Relaxed structures: Ag9In4 with Pt on 7 of 36 Ag sites and Al on 3 of 16 In sites

The cell and atoms relaxed within their starting symmetry. The learned potential PET-MAD chose the sites of any additives.

The crystal (Ag29Al3In13Pt7), relaxed in r2SCAN:
52
Lattice="9.7847 0.0008 -0.0002 0.0008 9.7846 0.0197 -0.0005 0.0198 9.8746" pbc="T T T"
Ag 0.002 3.43 0.024
Ag 3.424 9.776 0.048
Ag 9.691 6.366 0.085
In 6.49 6.517 0.175
In 3.186 3.166 0.31
Ag 1.006 0.989 1.102
Ag 8.514 8.697 1.155
Pt 5.231 4.553 1.624
Ag 7.998 1.655 1.702
Ag 1.764 8.031 1.668
Ag 5.13 1.58 1.95
Ag 1.44 5.027 1.919
Ag 8.184 4.586 2.004
Ag 5.028 8.514 1.955
Ag 6.516 6.514 3.224
In 2.887 0.35 3.332
In 0.356 2.803 3.311
Ag 3.283 3.361 3.261
In 3.686 6.228 3.266
In 9.469 6.905 3.272
Al 6.857 9.706 3.612
Ag 9.677 9.727 3.59
Al 6.068 3.557 3.722
Pt 7.828 2.035 4.527
Pt 1.964 7.842 4.558
Pt 4.942 1.591 4.886
Ag 8.269 4.929 4.923
Ag 4.898 8.373 4.904
Ag 1.539 4.914 4.976
Pt 7.787 7.963 5.215
Pt 2.052 2.042 5.402
Al 3.798 3.584 6.153
Ag 9.779 0.036 6.296
In 6.154 6.177 6.453
In 6.852 0.375 6.604
In 9.524 2.886 6.573
Ag 3.327 6.486 6.577
In 0.3 6.966 6.574
In 2.867 9.488 6.596
Ag 6.548 3.331 6.662
Ag 4.604 1.628 7.91
Ag 8.39 5.075 7.94
Ag 1.618 4.695 7.955
Ag 4.998 8.295 8.018
Ag 7.99 8.032 8.203
Ag 1.731 1.739 8.259
Pt 4.6 4.626 8.266
Ag 8.75 1.07 8.801
Ag 0.987 8.744 8.846
In 6.667 3.216 9.57
Ag 6.316 0.18 9.731
In 3.23 6.564 9.685
